Relaxed point defects in Ag2HgSiS4 (Pmn21)

Each is one defect in a periodic cell, named by the atoms that it adds and removes. Nearby atoms may have rearranged, and its site needn't be the most stable one. Unless it was free, the lattice is the bulk crystal's, which may come from another functional.

S in place of one Hg atom (Ag12Hg5S25Si6, charge +2), relaxed in r2SCAN+rVV10:
48
Lattice="0 7.0034 -6.6144 7.5963 0 -6.6144 -7.5963 -7.0034 -6.6144" pbc="T T T"
S -0.005 -2.124 -17.807
Ag -2.042 -1.229 -16.45
S 3.752 2.133 -14.533
S 0.005 -4.33 -14.193
S -0.103 2.84 -14.162
S -1.73 -1.241 -13.925
S 1.75 -1.23 -13.897
Si 0.014 -2.355 -13.542
Hg -3.904 -2.692 -13.385
Hg 3.918 4.401 -13.369
Ag 1.633 1.328 -13.311
Ag -1.773 1.266 -13.187
S 0.054 -2.422 -11.088
S -3.763 -2.745 -10.763
S 2.057 1.171 -10.828
S 3.783 4.213 -10.781
S -2.081 -5.833 -10.72
S -5.463 1.092 -10.723
S 5.484 1.104 -10.745
S -1.999 1.194 -10.727
S 0.052 -4.177 -10.195
Si 3.787 2.221 -10.067
Si -3.797 -4.747 -10.034
Si -3.768 2.21 -10.047
Hg 0.09 2.647 -10.018
Ag -1.935 -1.214 -9.944
Ag 2.127 -1.149 -9.868
Ag 2.008 5.785 -9.885
Ag -5.584 -1.239 -9.799
S -3.809 -4.888 -7.904
S 3.748 2.074 -7.929
S -1.678 -1.112 -7.454
S -0.019 2.811 -7.47
S 1.776 -1.192 -7.407
S 5.897 -1.12 -7.426
S 1.737 5.852 -7.404
Hg -3.605 -2.636 -6.793
Si 0.03 -2.185 -6.729
Si 0.007 4.804 -6.723
Ag 1.696 1.232 -6.586
Ag -1.832 1.309 -6.592
Ag -5.812 -5.731 -6.516
Ag 5.776 1.331 -6.519
S -0.011 -2.122 -4.607
S -3.861 -2.824 -4.222
S 2.103 1.175 -4.124
Hg -0.05 2.537 -3.691
Ag -2.081 -1.319 -3.275

S in place of one Hg atom (Ag12Hg5S25Si6, charge +1, atomic moments summing to 0.8 μB), relaxed in r2SCAN+rVV10:
48
Lattice="0 7.0034 -6.6144 7.5963 0 -6.6144 -7.5963 -7.0034 -6.6144" pbc="T T T"
S -0.038 -2.068 -17.808
Ag -2.123 -1.25 -16.45
S 3.762 2.098 -14.508
S -0.011 -4.293 -14.188
S -0.132 2.861 -14.123
S -1.714 -1.185 -13.964
S 1.727 -1.181 -13.953
Si 0.012 -2.328 -13.464
Hg -3.8 -2.634 -13.354
Hg 3.901 4.394 -13.377
Ag 1.61 1.363 -13.344
Ag -1.779 1.29 -13.135
S 0.033 -2.535 -11.217
S -2.157 -5.863 -10.764
S 0.055 -4.481 -10.752
S -5.359 1.068 -10.754
S 2.07 1.13 -10.811
S 3.745 4.187 -10.796
S -3.703 -2.728 -10.75
S 5.505 1.138 -10.688
S -1.924 1.211 -10.649
Si 3.772 2.205 -10.052
Si -3.792 -4.731 -10.035
Si -3.72 2.2 -10.03
Hg 0.172 2.702 -10.038
Ag -1.864 -1.219 -9.86
Ag 2.096 5.866 -9.874
Ag -5.566 -1.275 -9.838
Ag 2.054 -1.203 -9.834
S -3.78 -4.84 -7.899
S 3.684 2.127 -7.918
S -0.015 2.807 -7.456
S 1.749 -1.238 -7.364
S -1.669 -1.103 -7.365
S 5.891 -1.146 -7.432
S 1.745 5.821 -7.395
Hg -3.684 -2.552 -6.808
Si 0.005 4.794 -6.708
Ag -5.773 -5.78 -6.601
Si 0.007 -2.248 -6.631
Ag 1.686 1.174 -6.58
Ag 5.694 1.29 -6.619
Ag -1.802 1.323 -6.537
S 0.003 -2.044 -4.508
S -3.867 -2.836 -4.197
S 2.058 1.249 -4.1
Hg -0.05 2.643 -3.56
Ag -2.135 -1.303 -3.278

S in place of one Si atom (Ag12Hg6S25Si5, charge +2), loosely relaxed in r2SCAN+rVV10:
48
Lattice="0 7.0034 -6.6144 7.5963 0 -6.6144 -7.5963 -7.0034 -6.6144" pbc="T T T"
S -0.036 -2.047 -17.85
Ag -2.109 -1.357 -16.457
S 3.666 2.084 -14.53
S 0.007 -4.181 -14.121
S -1.705 -1.105 -14.016
S 1.704 -1.095 -14.027
Hg -3.744 -2.562 -13.329
Si -0.005 -2.205 -13.346
Hg 4.207 4.199 -13.303
Ag -1.591 1.341 -13.224
Ag 1.537 1.319 -13.2
S 0.033 -2.251 -11.203
S -3.704 -2.737 -10.75
S -5.418 1.099 -10.81
S 2.104 1.11 -10.761
S 3.681 4.207 -10.824
S -2.159 -5.94 -10.743
S -2.044 1.188 -10.744
S 5.551 1.235 -10.734
Hg -0.019 -4.692 -10.561
Si -3.781 2.245 -10.052
Si -3.782 -4.721 -10.033
Si 3.795 2.234 -10.043
Ag -5.579 -1.295 -9.887
Hg 0.076 2.422 -9.904
Ag 1.965 5.836 -9.929
Ag -1.855 -1.215 -9.824
Ag 1.908 -1.246 -9.768
S -3.694 -4.86 -7.894
S 3.758 2.181 -7.914
S 0.031 -4.018 -7.618
S 5.913 -1.132 -7.485
S 1.757 5.813 -7.461
S -0.052 2.782 -7.416
S -1.707 -1.201 -7.348
S 1.681 -1.199 -7.3
Ag -5.801 -5.755 -6.705
Hg -4.073 -2.704 -6.667
S 0.011 -2.207 -6.715
Si 0.037 4.803 -6.739
Ag -1.939 1.231 -6.617
Ag 1.801 1.263 -6.592
Ag 5.786 1.304 -6.608
S -0.016 -2.198 -4.662
S -3.829 -2.745 -4.108
S 2.067 1.251 -4.1
Hg 0.022 2.707 -3.475
Ag -1.996 -1.188 -3.341

S in place of one Si atom (Ag12Hg6S25Si5, charge +1, atomic moments summing to 0.7 μB), loosely relaxed in r2SCAN+rVV10:
48
Lattice="0 7.0034 -6.6144 7.5963 0 -6.6144 -7.5963 -7.0034 -6.6144" pbc="T T T"
S -0.071 -2.142 -17.743
Ag -2.166 -1.331 -16.453
S 3.676 2.033 -14.565
S 0.032 2.839 -14.508
S -0.05 -4.197 -14.168
S -1.715 -1.11 -14.013
S 1.731 -1.122 -14.047
Si 0.011 -2.218 -13.399
Hg -3.71 -2.634 -13.342
Hg 4.053 4.181 -13.331
Ag 1.498 1.304 -13.189
Ag -1.609 1.379 -13.22
S 0.045 -2.278 -11.268
S -5.32 1.041 -10.886
S -3.675 -2.718 -10.755
S 3.676 4.192 -10.808
S -2.126 -5.918 -10.741
S 5.419 1.124 -10.725
S 1.933 1.229 -10.719
S -1.91 1.317 -10.722
Hg 0.095 -4.726 -10.639
Si -3.732 2.24 -10.09
Si -3.745 -4.693 -10.02
Ag -1.811 -1.129 -9.963
Si 3.709 2.215 -10.048
Ag -5.596 -1.324 -9.91
Ag 1.922 -1.166 -9.891
Hg 0.055 2.952 -9.948
Ag 2.209 5.939 -9.675
S -3.725 -4.819 -7.886
S 3.676 2.131 -7.91
S -1.64 -1.212 -7.471
S 1.666 -1.322 -7.417
S -0.039 2.737 -7.358
S 5.865 -1.175 -7.335
S 1.738 5.788 -7.258
Ag -5.843 -5.713 -6.758
S 0.03 -2.42 -6.847
Hg -3.808 -2.551 -6.743
Ag 1.737 1.086 -6.563
Ag -1.939 1.191 -6.6
Ag 5.718 1.309 -6.62
Si -0.004 4.73 -6.638
S -3.877 -2.763 -4.158
S 0.111 -1.747 -4.186
S 2.119 1.259 -4.087
Hg -0.089 2.526 -3.533
Ag -2.066 -1.31 -3.196

Ag in place of one S atom (Ag13Hg6S23Si6, charge +1), loosely relaxed in r2SCAN+rVV10:
48
Lattice="0 7.0034 -6.6144 7.5963 0 -6.6144 -7.5963 -7.0034 -6.6144" pbc="T T T"
S 1.856 1.337 -17.211
Ag -2.115 -1.08 -16.74
S 3.698 2.109 -14.506
S -0.018 -4.362 -14.236
S -0.011 2.852 -14.241
S -1.77 -1.253 -14.122
S 1.773 -1.273 -14.075
Si -0.002 -2.348 -13.842
Hg 3.86 4.36 -13.384
Hg -3.964 -2.719 -13.338
Ag -1.632 1.226 -13.204
Ag 1.565 1.196 -13.241
Ag -0.025 -0.97 -11.708
S 3.783 4.159 -10.774
S -3.762 -2.759 -10.748
S 2.035 1.145 -10.733
S 5.497 1.077 -10.738
S -2.115 1.221 -10.723
S -1.844 -5.634 -10.562
Hg -0.062 -3.392 -10.373
Ag -5.481 -1.067 -10.056
Si -3.681 -4.757 -9.979
Si -3.914 2.228 -10.034
Si 3.812 2.186 -10.029
Hg 0.017 2.664 -9.979
Ag 2.069 5.762 -9.86
Ag 1.951 -1.26 -9.794
Ag -2.049 -1.186 -9.834
S 3.855 2.064 -7.898
S -3.814 -4.938 -7.843
S 5.888 -1.172 -7.378
S -1.659 -1.129 -7.366
S 0.004 2.759 -7.435
S 1.715 5.84 -7.385
S 1.762 -1.179 -7.319
Hg -3.512 -2.735 -6.713
Si 0.043 -2.273 -6.678
Si 0.006 4.754 -6.691
Ag -1.891 1.317 -6.591
Ag 1.807 1.25 -6.582
Ag -5.821 -5.744 -6.443
Ag 5.79 1.215 -6.404
S 0.021 4.794 -4.557
S 0.003 -2.127 -4.549
S -3.88 -2.766 -4.17
S 2.244 1.135 -4.129
Hg 0.059 2.406 -3.708
Ag -2.065 -1.325 -3.221

Ag in place of one S atom (Ag13Hg6S23Si6, charge +3), loosely relaxed in r2SCAN+rVV10:
48
Lattice="0 7.0034 -6.6144 7.5963 0 -6.6144 -7.5963 -7.0034 -6.6144" pbc="T T T"
Ag -2.044 -1.456 -16.532
S 3.407 2.473 -14.547
S 1.567 -1.317 -14.358
S 0 -4.362 -14.153
S -1.806 -1.312 -14.071
S 6.003 5.793 -14.109
Hg -3.856 -2.785 -13.437
Si -0.091 -2.362 -13.433
Ag 2.25 0.759 -13.225
Ag -2.194 0.885 -12.995
Hg 4.319 4.455 -12.934
S 0.125 -2.277 -11.297
S -7.561 -2.089 -11.196
S -3.569 -2.869 -10.868
S -2.11 -6.056 -10.779
S -5.42 1.145 -10.798
S 2.036 1.155 -10.825
S 5.51 1.273 -10.825
Hg -0.061 -4.688 -10.573
S -2.002 1.302 -10.609
S 3.562 4.215 -10.616
Ag -5.349 -1.322 -10.199
Si -3.754 -4.839 -10.127
Ag -1.885 -1.146 -10.126
Si 3.759 2.179 -10.039
Si -3.804 2.278 -9.997
Ag 2.017 -1.154 -9.894
Hg 0.168 2.528 -9.789
Ag 1.799 5.919 -9.775
S -3.619 -4.818 -7.975
S 3.729 1.976 -7.917
Ag -2.061 -3.025 -7.805
S -1.41 -0.755 -7.556
S 2.037 -1.45 -7.441
S -0.022 2.708 -7.314
S 1.822 5.833 -7.333
Ag -5.622 -5.658 -6.664
Ag 1.746 0.922 -6.741
Ag -2.303 1.527 -6.66
Si 0.103 4.758 -6.703
Ag 5.777 1.197 -6.634
Si 0.233 -1.401 -6.474
Hg -4.498 -2.486 -6.319
S -0.04 -2.132 -4.579
S 2.079 1.199 -4.182
S -3.691 -2.71 -4.088
Hg 0.052 2.647 -3.492
Ag -1.943 -1.036 -3.314

Ag in place of one S atom (Ag13Hg6S23Si6, charge -1), loosely relaxed in r2SCAN+rVV10:
48
Lattice="0 7.0034 -6.6144 7.5963 0 -6.6144 -7.5963 -7.0034 -6.6144" pbc="T T T"
S -0.039 -2.037 -17.852
Ag -2.138 -1.107 -16.54
Hg 0.251 1.391 -15.95
S 3.577 2.26 -14.56
S 0.096 -4.332 -14.231
S -1.715 -1.412 -14.106
S 1.704 -1.221 -13.967
Hg 3.75 4.606 -13.573
Ag 1.382 1.417 -13.4
Hg -3.891 -2.728 -13.308
Si 0.049 -2.407 -13.308
Ag -1.746 0.353 -12.501
S 0.025 -2.681 -11.245
S -2.153 -5.849 -10.999
S -5.129 0.975 -10.988
S 1.936 1.324 -10.911
S 3.763 4.271 -10.92
S -3.718 -2.688 -10.769
S 3.615 -2.746 -10.81
S 5.43 1.223 -10.812
S -1.801 1.458 -10.413
Si 3.705 2.299 -10.175
Si -3.691 -4.724 -10.145
Si -3.757 2.281 -10.075
Hg 0.217 3.136 -10.085
Ag -1.637 -1.271 -9.972
Ag 1.55 -1.057 -10.023
Ag 2.202 5.898 -9.85
Ag -5.597 -1.275 -9.815
S -3.474 -4.811 -8.002
S 3.608 2.127 -8.043
S 1.58 -1.162 -7.505
S 5.892 -1.088 -7.492
S -1.758 -0.95 -7.469
S 0.003 2.872 -7.493
Ag -1.015 -4.317 -7.365
S 1.757 5.874 -7.4
Ag -5.566 -5.601 -6.763
Hg -3.71 -2.485 -6.766
Ag 5.713 1.397 -6.818
Ag -1.93 1.469 -6.684
Si 0.002 4.85 -6.75
Si -0.15 -2.204 -6.636
Ag 1.64 1.181 -6.538
S -0.009 -1.643 -4.535
S 2.076 1.306 -4.074
Hg -0.072 2.673 -3.562
Ag -2.246 -1.225 -3.345

Ag in place of one S atom (Ag13Hg6S23Si6, charge -3), loosely relaxed in r2SCAN+rVV10:
48
Lattice="0 7.0034 -6.6144 7.5963 0 -6.6144 -7.5963 -7.0034 -6.6144" pbc="T T T"
Ag -2.167 -1.198 -16.773
S 0.493 -0.425 -15.061
S 3.894 1.879 -14.47
S -0.132 -3.937 -14.324
S -2.424 -1.181 -14.211
Si -0.418 -1.802 -13.747
S 0.128 2.682 -13.545
Hg 3.947 4.16 -13.445
Hg -4.059 -2.852 -13.33
Ag 1.976 0.68 -13.285
Ag -2.063 1.233 -13.26
Ag -1.69 -5.493 -13.121
Ag 0.591 -2.174 -11.642
S -3.664 -2.807 -10.799
S -5.411 1.157 -10.765
S 3.689 3.998 -10.796
S -1.917 -5.732 -10.666
S -1.958 0.908 -10.71
S 2.09 0.883 -10.717
S 5.538 1.067 -10.743
Hg 0.033 2.487 -10.359
Si -3.684 -4.807 -9.999
Si -3.661 2.044 -10.018
Si 3.781 2.039 -10.038
Ag -1.551 -1.615 -9.894
Ag -5.349 -1.312 -9.934
Ag 2.214 5.784 -9.745
Ag 2.296 -1.49 -9.588
Hg 0.366 -3.779 -9.524
S -3.853 -4.616 -7.933
S 3.715 1.903 -7.904
S 0.002 2.908 -7.67
S -1.499 -1.231 -7.371
S 5.794 -1.092 -7.3
S 1.637 5.991 -7.318
S 1.894 -1.273 -7.117
Si -0.039 4.827 -6.763
Hg -4.507 -1.912 -6.724
Ag -1.497 1.172 -6.605
Ag 1.505 1.235 -6.601
Ag -5.918 -5.267 -6.511
Si 0.088 -2.259 -6.476
S -0.033 4.759 -4.66
S 0.067 -2.038 -4.344
S 2.216 1.118 -4.187
S -3.581 -3 -4.117
Hg 0.147 2.475 -3.512
Ag -2.111 -1.272 -3.161

Ag in place of one S atom (Ag13Hg6S23Si6, charge +2, atomic moments summing to 0.6 μB), loosely relaxed in r2SCAN+rVV10:
48
Lattice="0 7.0034 -6.6144 7.5963 0 -6.6144 -7.5963 -7.0034 -6.6144" pbc="T T T"
Ag -1.997 -1.478 -16.577
S 3.423 2.424 -14.561
S 1.591 -1.307 -14.371
S 0.031 -4.36 -14.182
S -1.796 -1.342 -14.104
S 5.972 5.801 -14.042
Si -0.068 -2.365 -13.459
Hg -3.887 -2.795 -13.45
Ag 2.315 0.727 -13.164
Ag -2.242 0.822 -12.981
Hg 4.157 4.501 -12.996
S 0.163 -2.25 -11.33
S -7.532 -2.167 -11.201
S -3.518 -2.878 -10.878
S -2.056 -6.048 -10.754
S -5.431 1.113 -10.793
S 2.013 1.176 -10.796
S 5.474 1.253 -10.836
Hg -0.026 -4.636 -10.566
S -2.01 1.243 -10.609
S 3.57 4.224 -10.607
Ag -5.326 -1.362 -10.211
Si -3.715 -4.841 -10.119
Ag -1.817 -1.209 -10.027
Si -3.795 2.234 -10.012
Si 3.741 2.19 -10.04
Hg 0.09 2.768 -10.016
Ag 2.022 -1.099 -9.851
Ag 1.851 5.957 -9.74
S -3.631 -4.86 -7.97
S 3.769 1.957 -7.915
Ag -2.025 -3.112 -7.75
S 1.865 -1.666 -7.477
S -1.533 -0.813 -7.503
S -0.009 2.702 -7.431
S 1.796 5.816 -7.306
Ag 1.77 0.946 -6.778
Ag -2.252 1.567 -6.682
Si 0.072 4.702 -6.715
Ag -5.627 -5.675 -6.649
Ag 5.831 1.22 -6.601
Si 0.22 -1.009 -6.353
Hg -4.438 -2.461 -6.34
S -0.049 -1.941 -4.492
S 2.144 1.194 -4.212
S -3.72 -2.741 -4.074
Hg 0.032 2.536 -3.555
Ag -2.028 -1.041 -3.238

Ag in place of one S atom (Ag13Hg6S23Si6, charge -2, atomic moments summing to 0.7 μB), loosely relaxed in r2SCAN+rVV10:
48
Lattice="0 7.0034 -6.6144 7.5963 0 -6.6144 -7.5963 -7.0034 -6.6144" pbc="T T T"
Ag -2.074 -1.209 -16.401
S 0.579 -0.556 -14.97
S 3.81 1.943 -14.455
S -0.209 -4.04 -14.256
S -2.259 -1.153 -13.821
S 0.224 2.704 -13.73
Si -0.279 -1.942 -13.611
Hg -4.137 -2.793 -13.32
Hg 3.914 4.183 -13.326
Ag 2.113 0.463 -13.195
Ag -1.921 1.437 -13.243
Ag 1.318 -2.433 -11.838
S -3.557 -2.823 -10.768
S 2.03 1.088 -10.752
S -2.021 1.047 -10.713
S -5.478 1.07 -10.728
S 5.495 1.115 -10.719
S 3.764 4.146 -10.703
S -1.962 -5.821 -10.6
Ag -1.138 -1.589 -10.376
Hg -0.056 2.638 -10.261
Si -3.698 -4.808 -9.954
Si -3.777 2.068 -9.993
Si 3.763 2.149 -10.018
Hg 0.18 -3.957 -9.787
Ag -5.306 -1.477 -9.81
Ag 1.967 5.725 -9.839
Ag 2.099 -1.135 -9.531
S -3.893 -4.708 -7.872
S 3.714 1.974 -7.889
S -1.399 -1.186 -7.73
S -0.079 2.834 -7.6
S 5.785 -1.138 -7.364
S 1.616 5.921 -7.371
S 1.897 -1.232 -7.092
Hg -4.09 -1.94 -7.008
Si -0.069 4.782 -6.759
Si 0.062 -2.258 -6.642
Ag -1.671 1.061 -6.576
Ag 1.544 1.284 -6.551
Ag -5.991 -5.25 -6.423
Ag 5.827 1.347 -6.449
S -0.044 4.808 -4.644
S -0.15 -1.984 -4.515
S -3.891 -2.945 -4.106
S 2.171 1.154 -4.129
Hg 0.11 2.539 -3.525
Ag -2.322 -1.27 -3.207

Hg in place of one S atom (Ag12Hg7S23Si6, charge +2), loosely relaxed in r2SCAN+rVV10:
48
Lattice="0 7.0034 -6.6144 7.5963 0 -6.6144 -7.5963 -7.0034 -6.6144" pbc="T T T"
Ag -2.077 -1.383 -16.546
S 3.513 2.472 -14.562
S 1.732 -1.277 -14.19
S 0.069 -4.303 -14.126
S -1.671 -1.275 -14.106
Hg -0.007 2.582 -13.963
Hg -3.754 -2.682 -13.391
Si 0.049 -2.316 -13.385
Ag 2.229 0.9 -13.157
Hg 4.064 4.604 -13.196
Ag -2.124 0.889 -13.036
S 0.055 -2.238 -11.243
S 7.569 4.868 -11.225
S -3.653 -2.794 -10.816
S -5.434 1.103 -10.764
S 5.474 1.214 -10.816
S 3.626 4.229 -10.754
S -2.105 -5.96 -10.729
S 1.993 1.204 -10.731
S -2.033 1.29 -10.607
Hg -0.005 -4.642 -10.512
Si -3.755 -4.756 -10.059
Si 3.762 2.234 -10.058
Si -3.824 2.322 -10.053
Ag -5.529 -1.338 -10.049
Ag -1.91 -1.201 -9.936
Hg 0.077 2.718 -9.939
Ag 1.96 -1.181 -9.847
Ag 1.974 5.897 -9.829
S -3.663 -4.827 -7.918
S 3.78 2.079 -7.932
S 5.992 -1.086 -7.484
S 1.754 -1.164 -7.372
S -1.75 -1.116 -7.436
S -0.107 2.743 -7.421
S 1.793 5.761 -7.374
Ag -5.686 -5.791 -6.652
Hg -3.802 -2.604 -6.73
Ag -2.17 1.38 -6.685
Si 0.035 4.75 -6.73
Si -0.011 -1.925 -6.576
Ag 1.776 1.3 -6.603
Ag 5.819 1.316 -6.569
S -0.069 -2.015 -4.497
S -3.884 -2.718 -4.214
S 2.098 1.229 -4.123
Hg -0.023 2.602 -3.489
Ag -2.168 -1.156 -3.286

Hg in place of one S atom (Ag12Hg7S23Si6, charge -2), loosely relaxed in r2SCAN+rVV10:
48
Lattice="0 7.0034 -6.6144 7.5963 0 -6.6144 -7.5963 -7.0034 -6.6144" pbc="T T T"
S 0.006 -2.057 -17.84
Ag -1.999 -1.159 -16.482
Hg 0.016 1.865 -16.238
S 3.483 2.114 -14.529
S 0.273 -4.188 -14.194
S -1.87 -1.517 -14.041
S 1.476 -0.908 -13.87
Ag 1.083 1.577 -13.598
Hg 4.046 4.407 -13.381
Si -0.029 -2.274 -13.259
Hg -3.981 -2.789 -13.103
Ag -1.776 0.577 -12.765
S -2.257 -6.031 -11.211
S -0.014 -2.545 -11.191
S -5.237 0.928 -10.867
S 1.948 1.306 -10.947
S 3.776 4.263 -10.796
S 5.412 1.219 -10.716
S -3.771 -2.89 -10.611
S -1.907 1.293 -10.468
Si -3.749 -5.006 -10.17
Ag 1.869 -1.123 -10.062
Si 3.66 2.274 -10.106
Hg 0.075 2.911 -10.082
Si -3.804 2.238 -10.044
Ag 2.147 5.856 -9.769
Ag -1.762 -1.431 -9.73
Ag -5.592 -1.332 -9.676
S -3.48 -5.496 -8.137
S 3.637 2.104 -7.986
S 1.881 -1.457 -7.479
S 5.962 -1.105 -7.529
S -1.107 -0.369 -7.533
S 0.017 2.879 -7.452
Hg -1.281 -3.853 -7.408
Hg -3.666 -2.307 -7.33
S 1.809 5.909 -7.324
Ag 5.888 1.478 -6.977
Ag 1.696 1.017 -6.728
Si 0.068 4.861 -6.748
Ag -5.409 -5.426 -6.608
Si -0.028 -1.863 -6.563
Ag -2.094 1.734 -6.521
S -0.028 -1.761 -4.431
S -3.961 -2.877 -4.309
S 1.976 1.186 -4.219
Hg -0.026 2.649 -3.541
Ag -2.396 -1.263 -3.359

Hg in place of one S atom (Ag12Hg7S23Si6, charge -4), relaxed in r2SCAN+rVV10:
48
Lattice="0 7.0034 -6.6144 7.5963 0 -6.6144 -7.5963 -7.0034 -6.6144" pbc="T T T"
S 1.253 1.587 -16.965
Ag -1.954 -1.176 -16.623
S 3.855 1.953 -14.686
S 0.174 -4.258 -14.264
S -1.594 -1.201 -14.179
S 1.782 -1.194 -14.154
S 5.946 5.72 -14.011
S 0.078 2.9 -13.871
Hg 3.785 4.167 -13.455
Hg -3.566 -2.514 -13.397
Si 0.103 -2.329 -13.232
Ag 1.816 1.199 -13.157
Ag -1.752 1.382 -13.152
S -7.44 -2.136 -11.183
Hg -0.242 -0.151 -11.23
S -3.344 0.522 -11.249
S -3.896 -2.935 -10.851
S 3.999 4.139 -10.847
S -1.911 -5.783 -10.746
S 5.738 1.067 -10.685
S 2.356 1.18 -10.683
Hg -0.146 -3.008 -10.361
Si -4.306 2.059 -10.165
Hg -0.89 2.57 -10.227
Si -3.689 -4.913 -10.113
Ag -5.443 -0.879 -10.028
Si 4.055 2.167 -10.026
Ag 2.197 -1.225 -9.901
Ag 2.254 5.565 -9.788
Ag -2.343 -1.393 -9.605
S -3.844 -4.998 -7.973
S 3.996 2.165 -7.889
S 0.229 2.8 -7.458
S 1.836 -1.213 -7.42
S 1.818 5.866 -7.359
S -1.693 -1.103 -7.249
Hg -3.795 -2.657 -7.057
Ag 1.948 1.188 -6.665
Si 0.13 4.724 -6.689
Ag 6.03 1.207 -6.606
Ag -1.601 1.391 -6.556
Si 0.082 -2.15 -6.544
Ag -6.148 -5.894 -6.196
S 0.132 -1.664 -4.531
S -3.961 -2.964 -4.352
S 2.237 0.978 -4.184
Hg 0.254 2.517 -3.54
Ag -2.096 -1.665 -3.248

Hg in place of one S atom (Ag12Hg7S23Si6, charge +1, atomic moments summing to 0.6 μB), loosely relaxed in r2SCAN+rVV10:
48
Lattice="0 7.0034 -6.6144 7.5963 0 -6.6144 -7.5963 -7.0034 -6.6144" pbc="T T T"
Ag -2.134 -1.358 -16.497
S 3.548 2.432 -14.594
S 0.075 -4.317 -14.145
S -1.66 -1.295 -14.07
S 1.734 -1.293 -14.142
Hg 0.01 2.648 -14.137
Hg -3.744 -2.671 -13.32
Si 0.058 -2.354 -13.338
Hg 3.944 4.677 -13.309
Ag 2.221 0.922 -13.147
Ag -2.062 0.911 -13.029
S 0.077 -2.431 -11.226
S 7.534 4.899 -11.218
S -2.209 -6.01 -10.863
S -5.305 1.013 -10.889
S -3.627 -2.764 -10.764
S 5.435 1.211 -10.786
S 3.636 4.223 -10.811
S 1.946 1.218 -10.721
S -1.941 1.297 -10.603
Hg 0.035 -4.926 -10.23
Si -3.751 -4.758 -10.079
Si 3.718 2.248 -10.066
Si -3.781 2.268 -10.089
Ag -5.559 -1.362 -10
Hg 0.078 2.88 -9.994
Ag -1.743 -1.214 -9.924
Ag 1.901 -1.199 -9.853
Ag 2.082 5.931 -9.808
S -3.6 -4.825 -7.939
S 3.721 2.12 -7.941
S 5.977 -1.083 -7.488
S -1.707 -1.082 -7.406
S 1.717 -1.109 -7.356
S -0.122 2.763 -7.436
S 1.787 5.752 -7.358
Hg -3.724 -2.56 -6.781
Ag -5.654 -5.77 -6.745
Ag 5.785 1.345 -6.66
Ag -2.159 1.377 -6.66
Si 0.015 4.755 -6.724
Ag 1.726 1.324 -6.566
Si -0.007 -2.023 -6.508
S -0.059 -1.839 -4.404
S -3.915 -2.771 -4.245
S 2.055 1.279 -4.092
Hg -0.083 2.637 -3.482
Ag -2.289 -1.181 -3.276

Hg in place of one S atom (Ag12Hg7S23Si6, charge -1, atomic moments summing to 0.6 μB), loosely relaxed in r2SCAN+rVV10:
48
Lattice="0 7.0034 -6.6144 7.5963 0 -6.6144 -7.5963 -7.0034 -6.6144" pbc="T T T"
Ag -2.187 -1.209 -16.51
Hg 0.188 1.553 -16.084
S 3.434 2.292 -14.574
S 0.063 -4.456 -14.188
S -1.714 -1.457 -14.091
S 1.722 -1.47 -14.104
Hg -0.362 2.805 -13.694
Hg 3.702 4.599 -13.501
Ag 1.546 0.891 -13.397
Si 0.017 -2.509 -13.325
Hg -3.878 -2.709 -13.212
Ag -1.508 0.472 -12.628
S 7.488 4.922 -11.253
S -0.002 -2.707 -11.249
S -2.174 -5.94 -10.971
S -5.177 0.948 -10.999
S 1.908 1.325 -10.863
S 3.658 4.286 -10.902
S 3.574 -2.76 -10.838
S 5.387 1.254 -10.842
S -3.623 -2.701 -10.697
S -1.856 1.506 -10.451
Si 3.676 2.303 -10.155
Hg 0.205 3.201 -10.185
Si -3.657 -4.742 -10.089
Ag -1.541 -1.091 -10.051
Si -3.812 2.261 -10.081
Ag -5.637 -1.357 -9.963
Ag 1.586 -1.094 -10.039
Ag 2.138 5.932 -9.804
S -3.342 -4.903 -7.969
S 3.648 2.178 -8.03
S -0.05 2.861 -7.554
S 5.852 -1.132 -7.511
S 1.586 -0.987 -7.494
S -1.893 -0.874 -7.496
S 1.742 5.838 -7.364
Ag -5.476 -5.617 -6.812
Hg -3.675 -2.658 -6.774
Ag 5.662 1.315 -6.778
Si -0.033 4.817 -6.761
Ag -2.05 1.58 -6.712
Si -0.188 -1.834 -6.611
Ag 1.684 1.372 -6.521
S -0.097 -1.47 -4.497
S 2.106 1.33 -4.07
Hg -0.079 2.635 -3.517
Ag -2.386 -1.173 -3.33

Hg in place of one S atom (Ag12Hg7S23Si6, charge -3, atomic moments summing to 0.6 μB), loosely relaxed in r2SCAN+rVV10:
48
Lattice="0 7.0034 -6.6144 7.5963 0 -6.6144 -7.5963 -7.0034 -6.6144" pbc="T T T"
S 1.234 1.663 -16.897
Ag -1.815 -1.094 -16.518
S 3.82 2.003 -14.626
S 0.211 -4.389 -14.354
S 1.749 -1.238 -14.065
S -1.562 -1.235 -14.015
S -0.029 2.892 -14.005
S 5.937 5.715 -14.009
Si 0.104 -2.497 -13.399
Hg 3.741 4.229 -13.373
Hg -3.65 -2.527 -13.323
Ag 1.69 1.252 -13.187
Ag -1.774 1.47 -12.963
S -7.431 -2.186 -11.174
S -3.439 0.502 -11.19
Hg -0.106 -3.051 -10.868
Hg -0.262 -0.028 -10.949
S -3.939 -2.933 -10.772
S 4.086 4.208 -10.79
S -1.853 -5.73 -10.692
S 5.727 1.067 -10.74
S 2.365 1.254 -10.747
Hg -0.897 2.645 -10.212
Si -3.672 -4.924 -10.073
Si -4.314 2.101 -10.11
Ag 2.168 -1.193 -9.983
Ag -5.537 -0.873 -9.991
Si 4.07 2.207 -10.05
Ag 2.184 5.477 -9.783
Ag -2.199 -1.548 -9.639
S -3.837 -5.028 -7.938
S 4.04 2.184 -7.905
S 1.798 -1.208 -7.483
S 0.241 2.805 -7.502
S 1.808 5.864 -7.352
S -1.706 -1.101 -7.271
Hg -3.744 -2.689 -7.013
Ag 1.973 1.2 -6.705
Si 0.115 4.717 -6.692
Si 0.062 -2.182 -6.61
Ag 6.016 1.204 -6.55
Ag -1.626 1.411 -6.623
Ag -6.065 -5.918 -6.121
S 0.135 -1.763 -4.579
S -3.936 -2.937 -4.318
S 2.312 0.923 -4.219
Hg 0.303 2.406 -3.702
Ag -2.065 -1.522 -3.276
